Relaxed structures: R-3m Pt3Te4(0001) on P-3m1 MgO2H2(0001)

4 cells of Pt3Te4(0001) on 7 of MgO2H2(0001), with [11-20] along [5-4-10]; the film is strained by +3.2% and +3.2% in the plane and −4.1% along its normal. The learned potential PET-MAD placed the film on the substrate, for up to three pairs of terminations. DFT then relaxed up to 6 Å on each side of the interface, with the rest of the substrate held and the rest of the film rigid, and the same atoms of each slab alone.

The interface (56 H, 28 Mg, 56 O, 12 Pt and 16 Te atoms), relaxed in r2SCAN+rVV10:
168
Lattice="-1.5599 8.1053 0 -6.2395 -5.4035 0 0 0 43.2" pbc="T T F"
H -6.228 -1.811 6.966
H -3.109 -1.811 6.966
H -4.668 0.891 6.966
H -1.549 0.891 6.966
H -6.228 3.593 6.966
H -3.109 3.593 6.966
H -1.549 6.295 6.966
O -6.234 -1.805 7.921
O -3.115 -1.805 7.921
O -4.675 0.896 7.921
O -1.555 0.896 7.921
O -6.234 3.598 7.921
O -3.115 3.598 7.921
O -1.555 6.3 7.921
Mg -4.675 -2.706 8.945
Mg -6.235 -0.004 8.945
Mg -3.115 -0.004 8.945
Mg -7.795 2.698 8.945
Mg -4.675 2.698 8.945
Mg -1.555 2.698 8.945
Mg -3.115 5.399 8.945
O -6.233 -3.607 9.991
O -4.673 -0.906 9.991
O -1.553 -0.906 9.991
O -6.233 1.796 9.991
O -3.113 1.796 9.991
O -4.673 4.498 9.991
O -1.553 4.498 9.991
H -6.237 -3.605 10.95
H -4.678 -0.904 10.95
H -1.558 -0.904 10.95
H -6.237 1.798 10.95
H -3.118 1.798 10.95
H -4.678 4.5 10.95
H -1.558 4.5 10.95
H -6.239 -1.801 11.571
H -3.12 -1.801 11.571
H -4.68 0.901 11.571
H -1.56 0.901 11.571
H -6.239 3.602 11.571
H -3.12 3.602 11.571
H -1.56 6.304 11.571
O -6.239 -1.801 12.536
O -3.12 -1.801 12.536
O -4.68 0.901 12.536
O -1.56 0.901 12.536
O -6.239 3.602 12.536
O -3.12 3.602 12.536
O -1.56 6.304 12.536
Mg -4.68 -2.702 13.574
Mg -6.239 0 13.574
Mg -3.12 0 13.574
Mg 0 0 13.574
Mg -4.68 2.702 13.574
Mg -1.56 2.702 13.574
Mg -3.12 5.404 13.574
O -6.239 -3.602 14.612
O -4.68 -0.901 14.612
O -1.56 -0.901 14.612
O -6.239 1.801 14.612
O -3.12 1.801 14.612
O -4.68 4.503 14.612
O -1.56 4.503 14.612
H -6.239 -3.602 15.576
H -4.68 -0.901 15.576
H -1.56 -0.901 15.576
H -6.239 1.801 15.576
H -3.12 1.801 15.576
H -4.68 4.503 15.576
H -1.56 4.503 15.576
H -6.239 -1.801 16.145
H -3.12 -1.801 16.145
H -4.68 0.901 16.145
H -1.56 0.901 16.145
H -6.239 3.602 16.145
H -3.12 3.602 16.145
H -1.56 6.304 16.145
O -6.239 -1.801 17.11
O -3.12 -1.801 17.11
O -4.68 0.901 17.11
O -1.56 0.901 17.11
O -6.239 3.602 17.11
O -3.12 3.602 17.11
O -1.56 6.304 17.11
Mg -4.68 -2.702 18.147
Mg -6.239 0 18.147
Mg -3.12 0 18.147
Mg 0 0 18.147
Mg -4.68 2.702 18.147
Mg -1.56 2.702 18.147
Mg -3.12 5.404 18.147
O -6.239 -3.602 19.185
O -4.68 -0.901 19.185
O -1.56 -0.901 19.185
O -6.239 1.801 19.185
O -3.12 1.801 19.185
O -4.68 4.503 19.185
O -1.56 4.503 19.185
H -6.224 -3.592 20.146
H -4.687 -0.908 20.146
H -1.564 -0.892 20.146
H -6.239 1.799 20.146
H -3.118 1.784 20.146
H -4.673 4.503 20.146
H -1.578 4.512 20.146
H -3.12 -1.798 20.741
H -6.272 -1.791 20.768
H -4.691 0.905 20.768
H -1.537 0.923 20.769
H -6.237 3.586 20.767
H -3.115 3.573 20.769
H -1.551 6.314 20.767
O -6.247 -1.802 21.729
O -3.12 -1.801 21.702
O -4.685 0.905 21.729
O -1.557 0.908 21.729
O -6.242 3.595 21.728
O -3.117 3.596 21.73
O -1.554 6.306 21.728
Mg -4.678 -2.704 22.749
Mg -6.241 0 22.778
Mg -3.123 0 22.752
Mg 0 0 22.777
Mg -4.68 2.701 22.779
Mg -1.56 2.702 22.786
Mg -3.119 5.406 22.752
O -6.232 -3.602 23.807
O -4.677 -0.913 23.776
O -1.572 -0.897 23.776
O -6.24 1.801 23.819
O -3.124 1.795 23.809
O -4.673 4.512 23.775
O -1.564 4.51 23.807
H -4.677 -0.931 24.732
H -1.58 -0.885 24.732
H -4.666 4.537 24.731
H -6.205 -3.581 24.764
H -6.242 1.802 24.777
H -3.13 1.756 24.765
H -1.595 4.515 24.764
Te -4.661 0.03 27.27
Te -1.544 2.726 27.255
Te -5.45 4.076 27.271
Te -2.322 6.772 27.27
Pt -5.452 -2.238 28.393
Pt -2.325 0.463 28.393
Pt -6.229 1.812 28.396
Pt -3.11 4.509 28.394
Pt -6.225 -4.483 29.8
Pt -3.106 -1.782 29.797
Pt -7.007 -0.432 29.8
Pt -3.886 2.268 29.8
Te -4.664 0.025 30.965
Te -1.544 2.729 30.962
Te -5.441 4.08 30.965
Te -2.324 6.783 30.965
Te -5.482 -2.338 33.527
Te -2.363 0.364 33.527
Te -6.262 1.715 33.527
Te -3.143 4.417 33.527
Pt -6.263 -4.593 34.847
Pt -3.143 -1.891 34.847
Pt -7.043 -0.54 34.847
Pt -3.923 2.162 34.847
Te -4.703 -0.089 36.178
Te -1.583 2.613 36.178
Te -5.483 3.963 36.178
Te -2.363 6.665 36.178

The strained slab of R-3m Pt3Te4(0001) alone (12 Pt and 16 Te atoms), relaxed in r2SCAN+rVV10:
28
Lattice="-1.5599 8.1053 0 -6.2395 -5.4035 0 0 0 22.4" pbc="T T F"
Te -4.654 0.049 6.739
Te -1.534 2.751 6.739
Te -5.434 4.102 6.739
Te -2.314 6.804 6.739
Pt -5.438 -2.214 7.873
Pt -2.318 0.488 7.873
Pt -6.218 1.839 7.873
Pt -3.098 4.54 7.873
Pt -6.213 -4.452 9.278
Pt -3.094 -1.75 9.278
Pt -6.993 -0.399 9.278
Pt -3.874 2.302 9.278
Te -4.651 0.059 10.444
Te -1.531 2.76 10.444
Te -5.431 4.111 10.444
Te -2.311 6.813 10.444
Te -5.444 -2.226 13.044
Te -2.324 0.476 13.044
Te -6.224 1.827 13.044
Te -3.104 4.529 13.044
Pt -6.225 -4.481 14.364
Pt -3.105 -1.779 14.364
Pt -7.005 -0.428 14.364
Pt -3.885 2.274 14.364
Te -4.664 0.023 15.695
Te -1.545 2.725 15.695
Te -5.444 4.075 15.695
Te -2.325 6.777 15.695

The interface (56 H, 28 Mg, 56 O, 12 Pt and 16 Te atoms), relaxed in r2SCAN+rVV10:
168
Lattice="-1.5599 8.1053 0 -6.2395 -5.4035 0 0 0 43.2" pbc="T T F"
H -6.228 -1.811 7.018
H -3.109 -1.811 7.018
H -4.668 0.891 7.018
H -1.549 0.891 7.018
H -6.228 3.593 7.018
H -3.109 3.593 7.018
H -1.549 6.295 7.018
O -6.234 -1.805 7.973
O -3.115 -1.805 7.973
O -4.675 0.896 7.973
O -1.555 0.896 7.973
O -6.234 3.598 7.973
O -3.115 3.598 7.973
O -1.555 6.3 7.973
Mg -4.675 -2.706 8.997
Mg -6.235 -0.004 8.997
Mg -3.115 -0.004 8.997
Mg -7.795 2.698 8.997
Mg -4.675 2.698 8.997
Mg -1.555 2.698 8.997
Mg -3.115 5.399 8.997
O -6.233 -3.607 10.043
O -4.673 -0.906 10.043
O -1.553 -0.906 10.043
O -6.233 1.796 10.043
O -3.113 1.796 10.043
O -4.673 4.498 10.043
O -1.553 4.498 10.043
H -6.237 -3.605 11.002
H -4.678 -0.904 11.002
H -1.558 -0.904 11.002
H -6.237 1.798 11.002
H -3.118 1.798 11.002
H -4.678 4.5 11.002
H -1.558 4.5 11.002
H -6.239 -1.801 11.623
H -3.12 -1.801 11.623
H -4.68 0.901 11.623
H -1.56 0.901 11.623
H -6.239 3.602 11.623
H -3.12 3.602 11.623
H -1.56 6.304 11.623
O -6.239 -1.801 12.588
O -3.12 -1.801 12.588
O -4.68 0.901 12.588
O -1.56 0.901 12.588
O -6.239 3.602 12.588
O -3.12 3.602 12.588
O -1.56 6.304 12.588
Mg -4.68 -2.702 13.625
Mg -6.239 0 13.625
Mg -3.12 0 13.625
Mg 0 0 13.625
Mg -4.68 2.702 13.625
Mg -1.56 2.702 13.625
Mg -3.12 5.404 13.625
O -6.239 -3.602 14.663
O -4.68 -0.901 14.663
O -1.56 -0.901 14.663
O -6.239 1.801 14.663
O -3.12 1.801 14.663
O -4.68 4.503 14.663
O -1.56 4.503 14.663
H -6.239 -3.602 15.628
H -4.68 -0.901 15.628
H -1.56 -0.901 15.628
H -6.239 1.801 15.628
H -3.12 1.801 15.628
H -4.68 4.503 15.628
H -1.56 4.503 15.628
H -6.239 -1.801 16.197
H -3.12 -1.801 16.197
H -4.68 0.901 16.197
H -1.56 0.901 16.197
H -6.239 3.602 16.197
H -3.12 3.602 16.197
H -1.56 6.304 16.197
O -6.239 -1.801 17.161
O -3.12 -1.801 17.161
O -4.68 0.901 17.161
O -1.56 0.901 17.161
O -6.239 3.602 17.161
O -3.12 3.602 17.161
O -1.56 6.304 17.161
Mg -4.68 -2.702 18.199
Mg -6.239 0 18.199
Mg -3.12 0 18.199
Mg 0 0 18.199
Mg -4.68 2.702 18.199
Mg -1.56 2.702 18.199
Mg -3.12 5.404 18.199
O -6.239 -3.602 19.237
O -4.68 -0.901 19.237
O -1.56 -0.901 19.237
O -6.239 1.801 19.237
O -3.12 1.801 19.237
O -4.68 4.503 19.237
O -1.56 4.503 19.237
H -6.239 -3.603 20.198
H -4.692 -0.882 20.198
H -1.575 -0.919 20.198
H -6.238 1.801 20.198
H -3.097 1.798 20.198
H -4.678 4.504 20.198
H -1.562 4.505 20.198
H -6.225 -1.811 20.799
H -3.151 -1.801 20.814
H -4.664 0.924 20.815
H -1.545 0.875 20.814
H -6.239 3.601 20.826
H -3.136 3.589 20.8
H -1.562 6.327 20.8
O -6.231 -1.805 21.76
O -3.124 -1.802 21.775
O -4.677 0.903 21.775
O -1.558 0.896 21.775
O -6.239 3.6 21.787
O -3.127 3.594 21.761
O -1.562 6.312 21.761
Mg -4.679 -2.702 22.826
Mg -6.241 0 22.796
Mg -3.12 -0.001 22.819
Mg -0.002 -0.001 22.827
Mg -4.678 2.699 22.827
Mg -1.557 2.701 22.797
Mg -3.121 5.4 22.796
O -6.242 -3.596 23.847
O -4.686 -0.895 23.843
O -1.564 -0.912 23.844
O -6.245 1.793 23.847
O -3.109 1.801 23.845
O -4.671 4.499 23.847
O -1.56 4.502 23.797
H -6.248 -3.566 24.804
H -4.695 -0.874 24.8
H -1.581 -0.928 24.801
H -6.269 1.774 24.803
H -3.09 1.799 24.801
H -4.646 4.49 24.804
H -1.563 4.505 24.753
Te -3.893 -2.259 27.311
Te -0.772 0.441 27.309
Te -4.671 1.796 27.31
Te -1.552 4.495 27.333
Pt -6.23 -2.71 28.631
Pt -3.111 -0.006 28.626
Pt -7.01 1.347 28.631
Pt -3.893 4.046 28.632
Te -5.449 -0.459 29.948
Te -2.332 2.24 29.948
Te -6.232 3.593 29.947
Te -3.113 6.298 29.948
Te -3.854 -2.151 32.51
Te -0.735 0.551 32.51
Te -4.634 1.902 32.51
Te -1.514 4.603 32.51
Pt -6.194 -2.606 33.664
Pt -3.074 0.096 33.664
Pt -6.974 1.447 33.664
Pt -3.854 4.149 33.664
Pt -5.416 -0.354 35.085
Pt -2.296 2.348 35.085
Pt -6.196 3.698 35.085
Pt -3.076 6.4 35.085
Te -3.855 -2.156 36.203
Te -0.736 0.546 36.203
Te -4.635 1.897 36.203
Te -1.516 4.598 36.203

The strained slab of R-3m Pt3Te4(0001) alone (12 Pt and 16 Te atoms), relaxed in r2SCAN+rVV10:
28
Lattice="-1.5599 8.1053 0 -6.2395 -5.4035 0 0 0 22.4" pbc="T T F"
Te -3.906 -2.301 6.76
Te -0.786 0.4 6.76
Te -4.686 1.751 6.76
Te -1.566 4.453 6.76
Pt -6.244 -2.748 8.081
Pt -3.125 -0.046 8.081
Pt -7.024 1.305 8.081
Pt -3.905 4.007 8.081
Te -5.465 -0.497 9.401
Te -2.345 2.205 9.401
Te -6.245 3.556 9.401
Te -3.125 6.258 9.401
Te -3.886 -2.252 11.998
Te -0.767 0.449 11.998
Te -4.666 1.8 11.998
Te -1.547 4.502 11.998
Pt -6.226 -2.707 13.153
Pt -3.106 -0.005 13.153
Pt -7.006 1.345 13.153
Pt -3.886 4.047 13.153
Pt -5.448 -0.456 14.574
Pt -2.328 2.246 14.574
Pt -6.228 3.597 14.574
Pt -3.108 6.299 14.574
Te -3.888 -2.257 15.691
Te -0.768 0.445 15.691
Te -4.668 1.795 15.691
Te -1.548 4.497 15.691
